Relaxed structures: Pna21 ZnSiN2(010) on P63mc AlN(11-20)

1 cell of ZnSiN2(010) on 1 of AlN(11-20), with [001] along [0001]; the film is strained by +2.7% and −0.9% in the plane and −0.6% along its normal. The learned potential PET-MAD placed the film on the substrate, for up to three pairs of terminations. DFT then relaxed up to 6 Å on each side of the interface, with the rest of the substrate held and the rest of the film rigid, and the same atoms of each slab alone.

The interface (24 Al, 48 N, 12 Si and 12 Zn atoms), relaxed in r2SCAN+rVV10:
96
Lattice="4.9718 0 0 0 5.3721 0 0 0 50.4" pbc="T T F"
N 3.107 0.896 7.317
N 0.623 4.478 7.318
Al 4.869 0.734 7.488
Al 2.385 4.64 7.485
N 0.591 1.79 8.837
Al 2.488 1.804 8.8
Al 0.001 3.568 8.799
N 3.077 3.582 8.835
N 3.063 0.905 10.393
Al 4.963 0.891 10.412
N 0.577 4.468 10.392
Al 2.478 4.482 10.411
N 0.582 1.79 11.945
Al 2.478 1.794 11.947
N 3.068 3.582 11.944
Al 4.963 3.579 11.947
N 3.066 0.895 13.494
Al 4.963 0.895 13.494
N 0.58 4.477 13.494
Al 2.478 4.477 13.494
N 0.58 1.791 15.044
Al 2.478 1.791 15.044
N 3.066 3.581 15.044
Al 4.963 3.581 15.044
N 3.066 0.895 16.595
Al 4.963 0.895 16.595
N 0.58 4.477 16.595
Al 2.478 4.477 16.595
N 0.58 1.791 18.146
Al 2.478 1.791 18.146
N 3.066 3.581 18.146
Al 4.963 3.581 18.146
N 3.065 0.897 19.703
Al 4.964 0.896 19.701
N 0.58 4.478 19.693
Al 2.476 4.477 19.691
N 3.065 3.581 21.229
Al 4.958 3.581 21.241
N 0.58 1.788 21.269
Al 2.481 1.793 21.257
N 3.064 0.889 22.82
Al 4.96 0.881 22.808
N 0.583 4.473 22.781
Al 2.473 4.469 22.786
N 3.08 3.547 24.261
Al 4.934 3.616 24.341
N 0.574 1.771 24.424
Al 2.499 1.813 24.357
N 0.459 4.638 25.806
Si 0.018 0.915 25.884
Zn 2.471 4.469 25.91
N 3.219 1.082 25.977
N 0.74 1.684 27.262
Si 2.474 1.746 27.433
Zn 4.967 3.583 27.436
N 2.947 3.423 27.622
N 2.953 0.742 28.791
Zn 0.011 0.894 28.986
Si 2.476 4.423 28.98
N 0.746 4.359 29.149
N 3.23 3.735 30.384
Zn 2.496 1.82 30.511
Si 4.965 3.658 30.54
N 0.464 1.964 30.695
N 0.461 4.653 31.91
Si 4.967 0.975 32.074
Zn 2.493 4.513 32.091
N 3.234 1.056 32.238
N 0.748 1.673 33.473
Si 2.481 1.752 33.638
Zn 0.005 3.587 33.62
N 2.947 3.447 33.8
N 2.947 0.76 35.015
Zn 0.005 0.901 35.195
Si 2.48 4.438 35.178
N 0.746 4.358 35.34
N 3.232 3.74 36.577
Zn 2.493 1.825 36.723
Si 4.965 3.661 36.74
N 0.462 1.967 36.905
N 0.461 4.653 38.116
Si 4.965 0.975 38.283
Zn 2.493 4.511 38.289
N 3.228 1.05 38.435
N 0.738 1.662 39.69
Si 2.474 1.74 39.836
Zn 0.007 3.574 39.776
N 2.942 3.444 39.984
N 2.952 0.749 41.216
Si 2.502 4.437 41.388
Zn 4.966 0.852 41.481
N 0.765 4.372 41.555
Si 4.889 3.352 42.62
N 3.268 3.699 42.739
Zn 2.387 1.922 42.827
N 0.507 1.901 43.112

The strained slab of Pna21 ZnSiN2(010) alone (24 N, 12 Si and 12 Zn atoms), relaxed in r2SCAN+rVV10:
48
Lattice="4.9718 0 0 0 5.3721 0 0 0 30.72" pbc="T T F"
N 0.496 4.583 6.655
Zn 2.382 4.601 6.938
N 3.261 1.015 7.021
Si 4.882 0.668 7.133
N 0.76 1.687 8.206
Zn 4.964 3.542 8.292
Si 2.498 1.754 8.371
N 2.952 3.438 8.55
N 2.938 0.759 9.776
Si 2.471 4.431 9.929
Zn 0.003 0.893 9.986
N 0.737 4.351 10.08
N 3.226 3.737 11.33
Zn 2.489 1.826 11.473
Si 4.961 3.663 11.482
N 0.46 1.97 11.653
N 0.455 4.653 12.863
Si 4.961 0.975 13.027
Zn 2.487 4.513 13.044
N 3.228 1.056 13.191
N 0.742 1.673 14.426
Si 2.475 1.752 14.591
Zn 4.971 3.587 14.573
N 2.941 3.447 14.753
N 2.941 0.76 15.968
Zn 4.971 0.901 16.148
Si 2.474 4.438 16.131
N 0.74 4.359 16.293
N 3.226 3.74 17.53
Zn 2.487 1.826 17.676
Si 4.96 3.662 17.693
N 0.456 1.968 17.858
N 0.455 4.653 19.069
Si 4.959 0.975 19.236
Zn 2.487 4.511 19.242
N 3.222 1.05 19.388
N 0.732 1.662 20.643
Zn 0.001 3.574 20.729
Si 2.468 1.74 20.789
N 2.936 3.444 20.937
N 2.946 0.75 22.169
Si 2.497 4.437 22.341
Zn 4.96 0.852 22.434
N 0.759 4.372 22.508
Si 4.884 3.353 23.573
N 3.262 3.699 23.692
Zn 2.381 1.923 23.78
N 0.501 1.901 24.065

The interface (24 Al, 48 N, 12 Si and 12 Zn atoms), relaxed in r2SCAN+rVV10:
96
Lattice="4.9718 0 0 0 5.3721 0 0 0 50.4" pbc="T T F"
N 3.107 0.896 7.309
N 0.623 4.478 7.31
Al 4.869 0.734 7.48
Al 2.385 4.64 7.477
N 0.591 1.79 8.83
Al 2.488 1.804 8.792
Al 0.001 3.568 8.791
N 3.077 3.582 8.828
N 3.063 0.905 10.385
Al 4.963 0.891 10.404
N 0.577 4.468 10.385
Al 2.478 4.482 10.403
N 0.582 1.79 11.938
Al 2.478 1.794 11.94
N 3.068 3.582 11.937
Al 4.963 3.579 11.939
N 3.066 0.895 13.486
Al 4.963 0.895 13.486
N 0.58 4.477 13.486
Al 2.478 4.477 13.486
N 0.58 1.791 15.037
Al 2.478 1.791 15.037
N 3.066 3.581 15.037
Al 4.963 3.581 15.037
N 3.066 0.895 16.588
Al 4.963 0.895 16.588
N 0.58 4.477 16.588
Al 2.478 4.477 16.588
N 0.58 1.791 18.139
Al 2.478 1.791 18.139
N 3.066 3.581 18.139
Al 4.963 3.581 18.139
N 3.066 0.897 19.696
Al 4.963 0.896 19.684
N 0.58 4.478 19.685
Al 2.477 4.478 19.693
N 0.579 1.796 21.221
Al 2.473 1.796 21.246
Al 4.967 3.584 21.236
N 3.066 3.588 21.261
N 3.071 0.911 22.813
Al 4.968 0.91 22.781
N 0.578 4.493 22.773
Al 2.467 4.5 22.796
N 0.598 1.844 24.251
Al 0.018 3.586 24.328
Al 2.448 1.783 24.357
N 3.069 3.635 24.418
N 0.722 4.398 25.814
Zn 0.008 0.878 25.89
Si 2.424 4.418 25.88
N 2.927 0.786 25.966
N 2.959 3.435 27.238
Si 2.477 1.747 27.413
Zn 0.008 3.574 27.454
N 0.755 1.668 27.606
N 3.238 1.033 28.796
Si 0.001 0.958 28.987
Zn 2.488 4.495 28.956
N 0.465 4.64 29.159
N 0.457 1.948 30.368
Zn 2.49 1.804 30.529
Si 4.963 3.642 30.521
N 3.227 3.72 30.677
N 0.745 4.336 31.916
Zn 0.002 0.878 32.063
Si 2.478 4.416 32.081
N 2.944 0.739 32.243
N 2.944 3.424 33.458
Si 2.477 1.729 33.621
Zn 0.002 3.565 33.638
N 0.743 1.65 33.783
N 3.229 1.031 35.02
Si 4.962 0.953 35.183
Zn 2.489 4.489 35.166
N 0.459 4.631 35.348
N 0.458 1.944 36.559
Zn 2.489 1.804 36.74
Si 4.963 3.638 36.723
N 3.231 3.719 36.888
N 0.745 4.336 38.123
Zn 0.001 0.873 38.255
Si 2.481 4.415 38.29
N 2.946 0.737 38.44
N 2.942 3.429 39.672
Si 2.474 1.73 39.812
Zn 0 3.541 39.799
N 0.735 1.629 39.969
N 3.221 1.047 41.228
Si 4.953 0.958 41.399
Zn 2.48 4.549 41.46
N 0.478 4.65 41.572
Si 4.754 3.492 42.626
N 0.481 1.961 42.717
Zn 2.391 2.062 42.799
N 3.219 3.749 43.122

The strained slab of Pna21 ZnSiN2(010) alone (24 N, 12 Si and 12 Zn atoms), relaxed in r2SCAN+rVV10:
48
Lattice="4.9718 0 0 0 5.3721 0 0 0 30.72" pbc="T T F"
N 0.718 4.306 6.64
Zn 4.883 0.637 6.951
N 2.962 0.712 7.045
Si 2.259 4.555 7.119
N 2.961 3.401 8.183
Zn 4.961 3.502 8.295
Si 2.465 1.721 8.356
N 0.735 1.636 8.536
N 3.219 1.052 9.79
Si 4.956 0.951 9.947
Zn 2.484 4.514 9.958
N 0.452 4.626 10.091
N 0.458 1.945 11.319
Zn 2.483 1.81 11.501
Si 4.964 3.639 11.468
N 3.229 3.72 11.638
N 0.741 4.335 12.874
Zn 4.97 0.877 13.021
Si 2.474 4.415 13.038
N 2.94 0.738 13.2
N 2.941 3.422 14.415
Si 2.473 1.728 14.578
Zn 4.97 3.564 14.595
N 0.74 1.649 14.741
N 3.225 1.03 15.977
Si 4.959 0.952 16.14
Zn 2.486 4.488 16.123
N 0.455 4.63 16.305
N 0.454 1.943 17.516
Zn 2.486 1.803 17.698
Si 4.96 3.637 17.68
N 3.227 3.718 17.845
N 0.741 4.335 19.08
Zn 4.969 0.872 19.212
Si 2.477 4.413 19.247
N 2.942 0.736 19.398
N 2.939 3.428 20.629
Si 2.471 1.729 20.769
Zn 4.968 3.54 20.756
N 0.731 1.628 20.926
N 3.217 1.046 22.185
Si 4.949 0.956 22.356
Zn 2.477 4.547 22.417
N 0.475 4.649 22.529
Si 4.75 3.491 23.583
N 0.478 1.96 23.674
Zn 2.388 2.061 23.756
N 3.216 3.747 24.079
